Relaxed structures from a DFT study of the hcp Ru(0001) / 7.3 O atoms per nm² / CsCl-type NiAl(110) junction

They can include metastable forms and reference structures, such as a clean host or a free molecule. Learned potentials proposed many of the starting structures, and made any amorphous part.

The stack (Al39Ni39O6Ru66), relaxed in r2SCAN under constraints:
150
Lattice="7.0849 0 0 2.4468 11.5407 0 0 0 35" pbc="T T F"
Ru 3.029 0.592 6.5
Ru 0.493 1.479 6.5
Ru 5.041 2.367 6.5
Ru 2.504 3.255 6.5
Ru 7.052 4.143 6.5
Ru 4.515 5.03 6.5
Ru 1.979 5.918 6.5
Ru 6.527 6.806 6.5
Ru 3.99 7.694 6.5
Ru 8.538 8.581 6.5
Ru 6.001 9.469 6.5
Ru 3.465 10.357 6.5
Ru 8.013 11.245 6.5
Ru 0.003 0 8.635
Ru 4.551 0.888 8.635
Ru 2.014 1.776 8.635
Ru 6.562 2.663 8.635
Ru 4.026 3.551 8.635
Ru 1.489 4.439 8.635
Ru 6.037 5.327 8.635
Ru 3.5 6.214 8.635
Ru 8.048 7.102 8.635
Ru 5.512 7.99 8.635
Ru 2.975 8.878 8.635
Ru 7.523 9.765 8.635
Ru 4.986 10.653 8.635
Ru 3.019 0.593 10.776
Ru 0.486 1.489 10.782
Ru 5.04 2.366 10.776
Ru 2.508 3.254 10.775
Ru 7.053 4.14 10.763
Ru 4.518 5.028 10.769
Ru 1.986 5.922 10.77
Ru 6.526 6.814 10.768
Ru 3.993 7.698 10.764
Ru 8.535 8.585 10.771
Ru 5.997 9.473 10.778
Ru 3.459 10.356 10.767
Ru 7.999 11.25 10.786
Ru 7.08 0.003 12.904
Ru 4.514 0.895 12.934
Ru 2.012 1.792 12.906
Ru 6.554 2.666 12.945
Ru 4.023 3.556 12.911
Ru 1.5 4.425 12.876
Ru 6.046 5.329 12.885
Ru 3.526 6.211 12.918
Ru 8.055 7.098 12.922
Ru 5.504 7.996 12.938
Ru 2.966 8.88 12.907
Ru 7.509 9.757 12.924
Ru 4.959 10.659 12.928
Ru 2.936 0.59 15.047
Ru 0.466 1.483 15.032
Ru 5.026 2.354 15.042
Ru 2.51 3.263 15.045
Ru 7.086 4.176 14.991
Ru 4.554 5.027 15.031
Ru 2.038 5.882 14.978
Ru 6.528 6.812 15.005
Ru 3.957 7.729 14.995
Ru 8.558 8.592 14.976
Ru 5.965 9.51 14.998
Ru 3.412 10.377 14.976
Ru 7.985 11.282 14.971
Ni 1.585 4.434 17.132
Al 8.167 6.777 17.074
Ni 6.331 0.624 17.169
Ni 1.843 2.011 17.191
Al 6.584 2.894 17.202
Ni 4.061 3.542 17.155
Ru 6.13 5.306 17.23
O 6.084 9.483 17.228
Al 7.768 10.099 17.221
Al 4.048 1.122 17.259
Al 3.623 5.862 17.311
O 3.898 7.666 17.302
Al 5.659 7.746 17.325
Al 3.809 11.255 17.373
O 8.556 8.52 17.466
O 3.899 9.88 18.523
Al 2.861 8.412 18.612
Al 5.638 9.943 19.029
Ni 5.015 0.021 19.238
Ni 7.376 1.438 19.187
Ni 5.064 2.425 19.194
Al 2.602 3.339 19.16
Ni 2.135 5.791 19.233
Ni 2.694 0.89 19.289
Ni 7.254 3.967 19.28
Ni 4.751 4.867 19.318
O 6.003 8.117 19.265
Al 6.805 6.392 19.379
O 2.057 8.865 20.126
Al 3.688 6.472 21.032
Al 1.265 0.009 21.097
Al 8.284 10.07 21.078
Al 3.75 1.64 21.219
Ni 1.339 2.465 21.205
Al 6.007 3.317 21.208
Ni 8.372 7.312 21.241
Al 5.941 8.216 21.184
Ni 6.089 0.914 21.251
Ni 3.609 4.061 21.331
Al 1.269 4.903 21.289
Ni 5.984 10.734 21.256
Ni 5.998 5.706 21.435
Ni 3.643 8.991 21.411
Ni 7.232 9.093 23.126
Al 4.799 0.009 23.239
Ni 2.444 0.81 23.209
Al 7.197 1.649 23.245
Ni 2.48 5.77 23.248
Ni 4.787 7.392 23.206
Al 4.859 9.886 23.242
Ni 2.487 10.718 23.164
Ni 4.834 2.458 23.26
Al 2.444 3.27 23.264
Ni 7.16 4.115 23.284
Al 4.791 4.916 23.296
Al 7.203 6.613 23.263
Al 2.448 8.23 23.286
Ni 5.974 0.812 25.255
Al 3.619 1.636 25.255
Ni 1.263 2.46 25.255
Al 5.993 3.285 25.255
Ni 3.637 4.109 25.255
Al 1.282 4.933 25.255
Ni 6.011 5.758 25.255
Al 3.655 6.582 25.255
Ni 8.385 7.406 25.255
Al 6.029 8.231 25.255
Ni 3.674 9.055 25.255
Al 8.403 9.879 25.255
Ni 6.047 10.704 25.255
Al 3.692 11.528 25.255
Ni 2.432 0.812 27.272
Al 7.161 1.636 27.272
Ni 4.806 2.46 27.272
Al 2.45 3.285 27.272
Ni 7.18 4.109 27.272
Al 4.824 4.933 27.272
Ni 2.468 5.758 27.272
Al 7.198 6.582 27.272
Ni 4.842 7.406 27.272
Al 2.487 8.231 27.272
Ni 7.216 9.055 27.272
Al 4.861 9.879 27.272
Ni 2.505 10.704 27.272
Al 7.234 11.528 27.272

The stack (Al39Ni39O6Ru66), relaxed in r2SCAN under constraints:
150
Lattice="7.0849 0 0 2.4468 11.5407 0 0 0 35" pbc="T T F"
Ru 3.029 0.592 6.5
Ru 0.493 1.479 6.5
Ru 5.041 2.367 6.5
Ru 2.504 3.255 6.5
Ru 7.052 4.143 6.5
Ru 4.515 5.03 6.5
Ru 1.979 5.918 6.5
Ru 6.527 6.806 6.5
Ru 3.99 7.694 6.5
Ru 8.538 8.581 6.5
Ru 6.001 9.469 6.5
Ru 3.465 10.357 6.5
Ru 8.013 11.245 6.5
Ru 0.003 0 8.635
Ru 4.551 0.888 8.635
Ru 2.014 1.776 8.635
Ru 6.562 2.663 8.635
Ru 4.026 3.551 8.635
Ru 1.489 4.439 8.635
Ru 6.037 5.327 8.635
Ru 3.5 6.214 8.635
Ru 8.048 7.102 8.635
Ru 5.512 7.99 8.635
Ru 2.975 8.878 8.635
Ru 7.523 9.765 8.635
Ru 4.986 10.653 8.635
Ru 3.021 0.592 10.777
Ru 0.487 1.487 10.783
Ru 5.041 2.365 10.775
Ru 2.509 3.252 10.774
Ru 7.053 4.14 10.761
Ru 4.519 5.028 10.768
Ru 1.987 5.923 10.769
Ru 6.525 6.816 10.768
Ru 3.994 7.701 10.766
Ru 8.536 8.588 10.773
Ru 5.998 9.474 10.78
Ru 3.459 10.358 10.771
Ru 8.001 11.251 10.79
Ru 7.076 0.004 12.915
Ru 4.518 0.894 12.943
Ru 2.016 1.791 12.905
Ru 6.557 2.668 12.945
Ru 4.025 3.554 12.909
Ru 1.501 4.424 12.871
Ru 6.046 5.329 12.883
Ru 3.532 6.215 12.912
Ru 8.053 7.095 12.915
Ru 5.504 8.004 12.943
Ru 2.971 8.882 12.912
Ru 7.504 9.763 12.926
Ru 4.962 10.658 12.939
Ru 0.474 1.496 15.027
Ru 5.035 2.357 15.045
Ru 2.508 3.263 15.041
Ru 7.089 4.181 14.992
Ru 4.558 5.029 15.025
Ru 2.047 5.866 14.954
Ru 6.514 6.807 14.994
Ru 3.961 7.731 15.008
Ru 8.556 8.589 14.958
Ru 5.974 9.522 15.016
Ru 3.414 10.382 14.986
Ru 7.977 11.268 14.993
Ru 2.941 0.59 15.053
Al 8.141 6.734 17.03
Ni 6.368 0.646 17.123
Ni 4.058 3.546 17.148
Ni 1.604 4.445 17.139
Ni 1.869 2.029 17.187
Al 6.594 2.919 17.215
Ru 6.11 5.326 17.229
O 8.618 8.458 17.151
Al 4.083 1.106 17.253
Al 3.623 5.883 17.302
O 3.872 7.681 17.348
Al 5.629 7.791 17.34
O 6.149 9.517 17.309
Al 7.862 10.055 17.359
Al 3.841 11.281 17.385
O 3.868 9.884 18.527
Al 2.703 8.496 18.623
Al 5.571 9.944 19.079
Ni 5.085 0.037 19.249
Ni 0.332 1.499 19.173
Ni 5.055 2.413 19.203
Al 2.608 3.393 19.161
Ni 2.115 5.921 19.217
O 8.408 9.714 19.184
Ni 2.741 0.912 19.277
Ni 7.256 4.031 19.284
Ni 4.754 4.876 19.301
O 5.946 8.118 19.283
Al 6.823 6.446 19.365
Al 3.702 6.551 21.005
Al 8.416 9.909 20.997
Al 1.292 0.002 21.055
Al 3.782 1.658 21.22
Ni 1.374 2.474 21.192
Al 6.047 3.299 21.193
Ni 8.455 7.379 21.232
Al 6.005 8.234 21.183
Ni 6.117 0.888 21.274
Ni 3.65 4.099 21.32
Al 1.311 4.922 21.265
Ni 6.03 10.758 21.263
Ni 6.024 5.701 21.403
Ni 3.659 9.033 21.379
Ni 7.284 9.086 23.094
Ni 2.549 10.715 23.138
Al 4.855 0.001 23.211
Ni 2.484 0.812 23.199
Al 7.242 1.65 23.228
Al 2.489 3.272 23.242
Ni 2.529 5.76 23.233
Al 7.256 6.613 23.236
Ni 4.857 7.39 23.196
Al 2.506 8.222 23.237
Al 4.913 9.89 23.231
Ni 4.88 2.468 23.252
Ni 7.209 4.122 23.253
Al 4.841 4.921 23.278
Ni 6.026 0.813 25.232
Al 3.67 1.637 25.232
Ni 1.315 2.462 25.232
Al 6.044 3.286 25.232
Ni 3.688 4.11 25.232
Al 1.333 4.935 25.232
Ni 6.062 5.759 25.232
Al 3.707 6.583 25.232
Ni 8.436 7.408 25.232
Al 6.08 8.232 25.232
Ni 3.725 9.056 25.232
Al 8.454 9.881 25.232
Ni 6.099 10.705 25.232
Al 3.743 11.529 25.232
Ni 2.483 0.813 27.249
Al 7.213 1.637 27.249
Ni 4.857 2.462 27.249
Al 2.501 3.286 27.249
Ni 7.231 4.11 27.249
Al 4.875 4.935 27.249
Ni 2.52 5.759 27.249
Al 7.249 6.583 27.249
Ni 4.893 7.408 27.249
Al 2.538 8.232 27.249
Ni 7.267 9.056 27.249
Al 4.912 9.881 27.249
Ni 2.556 10.705 27.249
Al 7.286 11.529 27.249

The stack (Al39Ni39O6Ru66), relaxed in r2SCAN under constraints:
150
Lattice="7.0849 0 0 2.4468 11.5407 0 0 0 35" pbc="T T F"
Ru 3.029 0.592 6.5
Ru 0.493 1.479 6.5
Ru 5.041 2.367 6.5
Ru 2.504 3.255 6.5
Ru 7.052 4.143 6.5
Ru 4.515 5.03 6.5
Ru 1.979 5.918 6.5
Ru 6.527 6.806 6.5
Ru 3.99 7.694 6.5
Ru 8.538 8.581 6.5
Ru 6.001 9.469 6.5
Ru 3.465 10.357 6.5
Ru 8.013 11.245 6.5
Ru 0.003 0 8.635
Ru 4.551 0.888 8.635
Ru 2.014 1.776 8.635
Ru 6.562 2.663 8.635
Ru 4.026 3.551 8.635
Ru 1.489 4.439 8.635
Ru 6.037 5.327 8.635
Ru 3.5 6.214 8.635
Ru 8.048 7.102 8.635
Ru 5.512 7.99 8.635
Ru 2.975 8.878 8.635
Ru 7.523 9.765 8.635
Ru 4.986 10.653 8.635
Ru 3.019 0.594 10.781
Ru 0.487 1.489 10.785
Ru 5.041 2.365 10.778
Ru 2.508 3.253 10.777
Ru 7.053 4.138 10.765
Ru 4.519 5.026 10.769
Ru 1.987 5.918 10.769
Ru 6.522 6.812 10.766
Ru 3.993 7.694 10.762
Ru 8.533 8.585 10.765
Ru 5.992 9.473 10.779
Ru 3.459 10.361 10.768
Ru 7.999 11.254 10.786
Ru 7.079 0.006 12.911
Ru 4.515 0.895 12.94
Ru 2.011 1.795 12.916
Ru 4.023 3.555 12.916
Ru 1.499 4.424 12.877
Ru 6.044 5.324 12.887
Ru 3.526 6.209 12.92
Ru 8.052 7.098 12.905
Ru 5.503 7.997 12.936
Ru 2.963 8.882 12.889
Ru 7.507 9.76 12.911
Ru 4.956 10.662 12.935
Ru 6.556 2.665 12.955
Ru 8.54 8.593 14.936
Ru 0.469 1.484 15.049
Ru 5.026 2.356 15.047
Ru 7.087 4.178 15.002
Ru 4.557 5.022 15.029
Ru 2.031 5.901 14.982
Ru 6.534 6.822 15.01
Ru 3.939 7.735 14.985
Ru 5.972 9.508 15.002
Ru 3.397 10.364 14.991
Ru 7.982 11.269 14.986
Ru 2.943 0.591 15.058
Ru 2.511 3.276 15.054
Al 8.151 6.826 17.072
Ni 6.361 0.591 17.188
Ni 1.888 2.047 17.205
Al 6.599 2.883 17.217
Ni 4.077 3.513 17.176
Ni 1.584 4.466 17.153
Ru 6.128 5.309 17.247
Al 7.818 10.027 17.215
Al 4.085 1.081 17.275
Al 3.619 5.821 17.277
O 3.877 7.645 17.303
Al 5.642 7.743 17.287
O 6.104 9.472 17.267
Al 3.885 11.309 17.321
O 8.503 8.48 17.815
Al 2.999 8.538 18.543
O 3.942 9.985 18.547
Al 5.699 9.954 19.055
Ni 0.33 1.47 19.193
Ni 5.081 2.371 19.218
Al 2.598 3.354 19.189
Ni 2.75 0.911 19.314
Ni 7.254 3.996 19.304
Ni 4.743 4.812 19.339
Ni 2.06 5.777 19.255
O 5.86 8.117 19.322
Ni 7.555 11.489 19.278
Al 6.684 6.415 19.402
O 2.971 7.566 19.981
Al 1.247 0.002 21.085
Ni 1.328 2.465 21.237
Al 5.993 3.332 21.231
Al 3.749 6.462 21.173
Al 6.007 8.273 21.238
Al 8.332 10 21.159
Ni 6.077 0.931 21.279
Al 3.741 1.674 21.266
Al 1.252 4.906 21.336
Ni 8.306 7.382 21.341
Ni 6.005 10.776 21.286
Ni 3.586 4.093 21.37
Ni 6.006 5.723 21.486
Ni 3.591 9.122 21.464
Ni 2.428 0.852 23.249
Ni 4.796 7.434 23.236
Ni 7.206 9.129 23.228
Ni 2.496 10.763 23.226
Al 4.799 0.046 23.271
Al 7.177 1.684 23.278
Ni 4.812 2.505 23.307
Al 2.421 3.304 23.306
Ni 7.139 4.152 23.324
Al 4.782 4.947 23.349
Ni 2.472 5.806 23.277
Al 7.19 6.646 23.324
Al 2.442 8.267 23.318
Al 4.854 9.937 23.28
Al 1.224 0.038 25.298
Ni 5.953 0.862 25.298
Al 3.598 1.687 25.298
Ni 1.242 2.511 25.298
Al 5.972 3.335 25.298
Ni 3.616 4.16 25.298
Al 1.261 4.984 25.298
Ni 5.99 5.808 25.298
Al 3.634 6.633 25.298
Ni 8.364 7.457 25.298
Al 6.008 8.281 25.298
Ni 3.653 9.106 25.298
Al 8.382 9.93 25.298
Ni 6.026 10.754 25.298
Al 4.767 0.038 27.315
Ni 2.411 0.862 27.315
Al 7.14 1.687 27.315
Ni 4.785 2.511 27.315
Al 2.429 3.335 27.315
Ni 7.159 4.16 27.315
Al 4.803 4.984 27.315
Ni 2.447 5.808 27.315
Al 7.177 6.633 27.315
Ni 4.821 7.457 27.315
Al 2.466 8.281 27.315
Ni 7.195 9.106 27.315
Al 4.84 9.93 27.315
Ni 2.484 10.754 27.315

The stack (Al39Ni39O6Ru65), relaxed in r2SCAN under constraints:
149
Lattice="7.0849 0 0 2.4468 11.5407 0 0 0 35" pbc="T T F"
Ru 3.029 0.592 6.5
Ru 0.493 1.479 6.5
Ru 5.041 2.367 6.5
Ru 2.504 3.255 6.5
Ru 7.052 4.143 6.5
Ru 4.515 5.03 6.5
Ru 1.979 5.918 6.5
Ru 6.527 6.806 6.5
Ru 3.99 7.694 6.5
Ru 8.538 8.581 6.5
Ru 6.001 9.469 6.5
Ru 3.465 10.357 6.5
Ru 8.013 11.245 6.5
Ru 0.003 0 8.635
Ru 4.551 0.888 8.635
Ru 2.014 1.776 8.635
Ru 6.562 2.663 8.635
Ru 4.026 3.551 8.635
Ru 1.489 4.439 8.635
Ru 6.037 5.327 8.635
Ru 3.5 6.214 8.635
Ru 8.048 7.102 8.635
Ru 5.512 7.99 8.635
Ru 2.975 8.878 8.635
Ru 7.523 9.765 8.635
Ru 4.986 10.653 8.635
Ru 3.026 0.595 10.771
Ru 0.491 1.481 10.771
Ru 5.042 2.368 10.77
Ru 2.506 3.256 10.763
Ru 7.052 4.144 10.77
Ru 4.52 5.031 10.769
Ru 1.968 5.925 10.77
Ru 6.529 6.813 10.776
Ru 3.989 7.696 10.771
Ru 8.533 8.588 10.778
Ru 5.997 9.472 10.772
Ru 3.456 10.364 10.788
Ru 8.01 11.242 10.773
Ru 7.066 0.011 12.933
Ru 4.55 0.901 12.909
Ru 2.016 1.779 12.922
Ru 6.554 2.672 12.902
Ru 4.037 3.537 12.892
Ru 1.489 4.444 12.903
Ru 6.048 5.333 12.933
Ru 3.489 6.205 12.888
Ru 8.044 7.099 12.937
Ru 5.51 8.01 12.92
Ru 2.966 8.878 12.928
Ru 7.49 9.776 12.94
Ru 4.984 10.655 12.896
Ru 3.036 0.611 14.999
Ru 0.489 1.524 15.015
Ru 5.061 2.352 15.047
Ru 2.546 3.268 14.99
Ru 7.082 4.133 15.016
Ru 4.532 5.002 14.963
Ru 1.942 5.91 15.042
Ru 6.507 6.86 15.012
Ru 3.996 7.64 14.96
Ru 8.496 8.605 14.984
Ru 3.453 10.393 15.014
Ru 7.97 11.25 15.022
Ru 5.939 9.485 15.065
Ni 3.468 6.019 16.911
Al 3.294 8.802 16.985
Al 6.959 0.187 17.122
Ni 4.097 3.468 17.112
Ni 1.61 4.372 17.14
Al 6.018 5.123 17.126
Ni 4.778 11.011 17.109
Ni 4.516 0.844 17.158
Al 2.102 1.914 17.192
Ni 6.591 2.686 17.184
O 8.562 8.652 17.217
Al 7.158 9.874 17.41
O 6.507 6.808 17.605
Al 8.284 6.898 17.578
O 3.957 8.767 18.631
O 4.386 6.137 18.691
Al 5.422 7.631 18.896
O 6.522 9.068 18.908
Al 5.18 2.074 19.148
Ni 3.11 0.499 19.198
Ni 0.732 1.303 19.189
Ni 2.834 3.052 19.246
Al 7.592 3.728 19.195
Al 2.819 5.394 19.213
Ni 8.176 11.354 19.209
Ni 5.239 4.389 19.343
O 1.734 6.843 19.289
Al 3.425 10.383 19.317
Al 6.575 10.023 20.491
Al 1.696 7.133 21.062
Al 1.903 1.986 21.203
Ni 6.522 2.875 21.204
Al 6.521 5.342 21.211
Al 6.647 0.447 21.271
Ni 4.265 1.02 21.268
Al 4.139 3.622 21.298
Ni 1.836 4.47 21.313
Ni 8.974 9.619 21.308
Ni 4.414 11.079 21.33
Ni 4.189 6.16 21.39
Ni 6.358 7.725 21.429
Al 4.151 8.633 21.354
Ni 7.727 6.182 23.201
Ni 2.935 7.813 23.244
Al 7.724 8.679 23.198
Al 3.022 0.407 23.293
Ni 0.672 1.24 23.264
Al 5.358 2.041 23.251
Ni 2.973 2.871 23.301
Al 7.698 3.694 23.257
Ni 5.349 4.513 23.292
Al 2.977 5.345 23.274
Ni 5.422 9.488 23.286
Al 3.065 10.313 23.289
Ni 7.804 11.128 23.282
Al 5.329 6.983 23.356
Al 6.504 0.411 25.281
Ni 4.148 1.235 25.281
Al 1.793 2.059 25.281
Ni 6.522 2.884 25.281
Al 4.167 3.708 25.281
Ni 1.811 4.532 25.281
Al 6.54 5.357 25.281
Ni 4.185 6.181 25.281
Al 1.829 7.005 25.281
Ni 6.559 7.83 25.281
Al 4.203 8.654 25.281
Ni 8.933 9.478 25.281
Al 6.577 10.303 25.281
Ni 4.221 11.127 25.281
Al 2.962 0.411 27.299
Ni 0.606 1.235 27.299
Al 5.335 2.059 27.299
Ni 2.98 2.884 27.299
Al 7.709 3.708 27.299
Ni 5.354 4.532 27.299
Al 2.998 5.357 27.299
Ni 7.727 6.181 27.299
Al 5.372 7.005 27.299
Ni 3.016 7.83 27.299
Al 7.746 8.654 27.299
Ni 5.39 9.478 27.299
Al 3.035 10.303 27.299
Ni 7.764 11.127 27.299

The stack (Al38Ni38O6Ru65), relaxed in r2SCAN under constraints:
147
Lattice="7.0849 0 0 2.4468 11.5407 0 0 0 35" pbc="T T F"
Ru 3.029 0.592 6.5
Ru 0.493 1.479 6.5
Ru 5.041 2.367 6.5
Ru 2.504 3.255 6.5
Ru 7.052 4.143 6.5
Ru 4.515 5.03 6.5
Ru 1.979 5.918 6.5
Ru 6.527 6.806 6.5
Ru 3.99 7.694 6.5
Ru 8.538 8.581 6.5
Ru 6.001 9.469 6.5
Ru 3.465 10.357 6.5
Ru 8.013 11.245 6.5
Ru 0.003 0 8.635
Ru 4.551 0.888 8.635
Ru 2.014 1.776 8.635
Ru 6.562 2.663 8.635
Ru 4.026 3.551 8.635
Ru 1.489 4.439 8.635
Ru 6.037 5.327 8.635
Ru 3.5 6.214 8.635
Ru 8.048 7.102 8.635
Ru 5.512 7.99 8.635
Ru 2.975 8.878 8.635
Ru 7.523 9.765 8.635
Ru 4.986 10.653 8.635
Ru 3.029 0.592 10.778
Ru 0.492 1.476 10.764
Ru 5.044 2.364 10.772
Ru 2.504 3.254 10.77
Ru 7.053 4.139 10.77
Ru 4.517 5.029 10.766
Ru 1.971 5.918 10.769
Ru 6.528 6.807 10.78
Ru 3.984 7.695 10.775
Ru 8.536 8.586 10.791
Ru 5.999 9.473 10.772
Ru 3.461 10.362 10.787
Ru 8.015 11.241 10.775
Ru 4.551 0.898 12.897
Ru 2.021 1.769 12.923
Ru 6.556 2.666 12.906
Ru 4.038 3.538 12.893
Ru 1.484 4.442 12.906
Ru 6.034 5.327 12.928
Ru 3.497 6.209 12.886
Ru 8.048 7.101 12.922
Ru 5.51 7.995 12.886
Ru 2.975 8.874 12.932
Ru 7.506 9.763 12.928
Ru 4.986 10.65 12.916
Ru 9.527 11.534 12.937
Ru 3.035 0.59 15.039
Ru 0.493 1.501 14.999
Ru 5.058 2.362 15.025
Ru 2.532 3.27 14.987
Ru 7.063 4.135 15.019
Ru 4.493 5.044 14.989
Ru 1.987 5.909 14.991
Ru 6.501 6.808 15.011
Ru 4.001 7.665 14.976
Ru 8.526 8.565 15.042
Ru 5.968 9.46 15.024
Ru 3.489 10.346 15.035
Ru 7.977 11.24 15.021
Ni 1.625 4.326 17.019
Al 6.912 0.231 17.099
Ni 4.504 0.997 17.144
Ni 6.548 2.687 17.094
Ni 4.098 3.508 17.054
Ni 4.988 10.871 17.127
Al 2.08 1.883 17.18
Al 5.705 5.322 17.203
Al 7.906 7.067 17.244
Al 3.103 8.657 17.204
Al 7.339 9.962 17.344
O 9.147 10.056 17.972
O 7.319 5.536 18.08
O 2.376 7.247 18.135
O 6.946 8.357 18.085
O 4.867 6.435 18.377
O 4.359 9.233 18.427
Al 3.224 5.789 18.801
Ni 0.574 1.545 19.121
Ni 5.294 2.718 19.132
Ni 2.829 3.398 19.092
Al 7.543 4.033 19.123
Al 5.525 7.966 19.06
Ni 3.001 0.768 19.169
Al 3.339 10.594 19.246
Ni 5.373 0.31 19.274
Al 4.281 4.119 20.984
Ni 1.956 5.019 21.048
Al 6.579 10.698 20.976
Al 1.881 2.451 21.072
Al 1.858 7.501 21.092
Ni 1.771 0 21.232
Al 6.548 0.911 21.181
Ni 4.2 1.654 21.156
Ni 6.635 3.39 21.202
Al 6.629 5.832 21.18
Ni 8.996 9.973 21.239
Ni 4.222 6.624 21.259
Ni 6.512 8.229 21.274
Al 4.214 9.065 21.307
Ni 3.056 3.331 23.122
Al 7.804 4.168 23.148
Ni 5.391 4.961 23.134
Ni 5.35 0.023 23.165
Al 3.024 0.863 23.155
Ni 0.675 1.708 23.156
Al 5.387 2.502 23.155
Al 3.038 5.781 23.155
Ni 7.788 6.641 23.181
Al 5.411 7.433 23.231
Ni 3.033 8.255 23.229
Al 7.785 9.107 23.16
Ni 5.463 9.943 23.179
Al 3.072 10.761 23.21
Ni 1.834 0.021 25.182
Al 6.563 0.845 25.182
Ni 4.207 1.669 25.182
Al 1.852 2.494 25.182
Ni 6.581 3.318 25.182
Al 4.226 4.142 25.182
Ni 1.87 4.967 25.182
Al 6.599 5.791 25.182
Ni 4.244 6.615 25.182
Al 1.888 7.44 25.182
Ni 6.618 8.264 25.182
Al 4.262 9.088 25.182
Ni 8.992 9.913 25.182
Al 6.636 10.737 25.182
Ni 5.376 0.021 27.199
Al 3.021 0.845 27.199
Ni 0.665 1.669 27.199
Al 5.394 2.494 27.199
Ni 3.039 3.318 27.199
Al 7.768 4.142 27.199
Ni 5.413 4.967 27.199
Al 3.057 5.791 27.199
Ni 7.786 6.615 27.199
Al 5.431 7.44 27.199
Ni 3.075 8.264 27.199
Al 7.805 9.088 27.199
Ni 5.449 9.913 27.199
Al 3.094 10.737 27.199

The stack (Al40Ni40O6Ru65), relaxed in r2SCAN under constraints:
151
Lattice="7.0849 0 0 2.4468 11.5407 0 0 0 35" pbc="T T F"
Ru 3.029 0.592 6.5
Ru 0.493 1.479 6.5
Ru 5.041 2.367 6.5
Ru 2.504 3.255 6.5
Ru 7.052 4.143 6.5
Ru 4.515 5.03 6.5
Ru 1.979 5.918 6.5
Ru 6.527 6.806 6.5
Ru 3.99 7.694 6.5
Ru 8.538 8.581 6.5
Ru 6.001 9.469 6.5
Ru 3.465 10.357 6.5
Ru 8.013 11.245 6.5
Ru 0.003 0 8.635
Ru 4.551 0.888 8.635
Ru 2.014 1.776 8.635
Ru 6.562 2.663 8.635
Ru 4.026 3.551 8.635
Ru 1.489 4.439 8.635
Ru 6.037 5.327 8.635
Ru 3.5 6.214 8.635
Ru 8.048 7.102 8.635
Ru 5.512 7.99 8.635
Ru 2.975 8.878 8.635
Ru 7.523 9.765 8.635
Ru 4.986 10.653 8.635
Ru 3.026 0.595 10.775
Ru 0.493 1.476 10.775
Ru 5.045 2.365 10.771
Ru 2.508 3.25 10.763
Ru 7.055 4.136 10.773
Ru 4.522 5.026 10.768
Ru 1.968 5.922 10.768
Ru 6.532 6.807 10.768
Ru 3.983 7.699 10.77
Ru 8.532 8.586 10.775
Ru 5.995 9.474 10.773
Ru 3.451 10.362 10.794
Ru 8.01 11.242 10.779
Ru 7.067 0.004 12.95
Ru 4.554 0.899 12.911
Ru 2.018 1.776 12.927
Ru 6.56 2.656 12.915
Ru 4.04 3.527 12.893
Ru 1.497 4.435 12.895
Ru 6.054 5.322 12.922
Ru 3.492 6.2 12.872
Ru 8.051 7.104 12.941
Ru 5.498 7.987 12.897
Ru 2.953 8.883 12.937
Ru 7.504 9.766 12.941
Ru 4.968 10.663 12.907
Ru 3.038 0.62 15.001
Ru 0.502 1.509 15.04
Ru 2.551 3.266 14.998
Ru 7.107 4.121 15.005
Ru 4.528 5.01 14.954
Ru 1.963 5.903 15.032
Ru 6.5 6.836 14.973
Ru 3.975 7.656 14.961
Ru 8.507 8.617 15.031
Ru 5.92 9.473 14.967
Ru 7.963 11.238 15.046
Ru 5.067 2.354 15.061
Ru 3.446 10.377 15.065
Ni 3.536 6.074 16.945
Al 6.003 5.044 17.051
Al 4.084 8.817 17.108
Al 6.856 0.232 17.178
Ni 4.493 0.927 17.183
Ni 6.621 2.727 17.204
Ni 4.123 3.496 17.152
Ni 1.713 4.398 17.179
Ni 4.694 11.257 17.16
Al 2.066 2.038 17.265
Al 8.305 6.843 17.321
Al 6.892 9.935 17.278
O 8.146 8.627 17.418
O 6.706 6.404 17.937
O 5.648 8.708 18.014
O 3.234 9.058 18.644
O 4.307 6.32 18.772
Ni 0.608 1.42 19.247
Al 5.216 2.144 19.181
Al 7.598 3.825 19.24
Al 5.737 7.295 19.159
Al 8.636 8.87 19.169
Ni 3.088 0.693 19.266
Ni 2.854 3.186 19.325
Al 2.776 5.548 19.26
Ni 7.973 11.255 19.349
Ni 5.227 4.494 19.421
O 1.732 7.061 19.375
Al 3.499 10.669 19.358
Ni 5.812 9.853 19.621
Al 6.65 0.577 21.339
Al 1.886 2.148 21.267
Ni 6.544 3.026 21.283
Al 6.576 5.485 21.319
Al 1.85 7.142 21.278
Ni 4.269 1.381 21.36
Al 4.174 3.824 21.395
Ni 1.868 4.628 21.385
Ni 6.548 7.979 21.374
Al 4.305 8.814 21.367
Ni 9.047 9.672 21.438
Ni 4.449 11.258 21.413
Ni 4.255 6.309 21.493
Al 6.797 10.509 21.484
Ni 7.801 6.314 23.296
Ni 3.086 7.969 23.321
Al 3.094 0.565 23.402
Ni 0.733 1.374 23.352
Al 5.437 2.203 23.364
Ni 3.035 3.013 23.382
Al 7.77 3.831 23.356
Ni 5.432 4.674 23.399
Al 3.059 5.487 23.388
Al 5.458 7.146 23.402
Al 7.839 8.782 23.38
Ni 5.509 9.609 23.42
Al 3.174 10.454 23.389
Ni 7.937 11.276 23.421
Al 6.602 0.552 25.392
Ni 4.246 1.376 25.392
Al 1.891 2.2 25.392
Ni 6.62 3.025 25.392
Al 4.264 3.849 25.392
Ni 1.909 4.673 25.392
Al 6.638 5.498 25.392
Ni 4.283 6.322 25.392
Al 1.927 7.146 25.392
Ni 6.656 7.971 25.392
Al 4.301 8.795 25.392
Ni 9.03 9.62 25.392
Al 6.675 10.444 25.392
Ni 4.319 11.268 25.392
Al 3.059 0.552 27.409
Ni 0.704 1.376 27.409
Al 5.433 2.2 27.409
Ni 3.078 3.025 27.409
Al 7.807 3.849 27.409
Ni 5.451 4.673 27.409
Al 3.096 5.498 27.409
Ni 7.825 6.322 27.409
Al 5.47 7.146 27.409
Ni 3.114 7.971 27.409
Al 7.843 8.795 27.409
Ni 5.488 9.62 27.409
Al 3.132 10.444 27.409
Ni 7.862 11.268 27.409
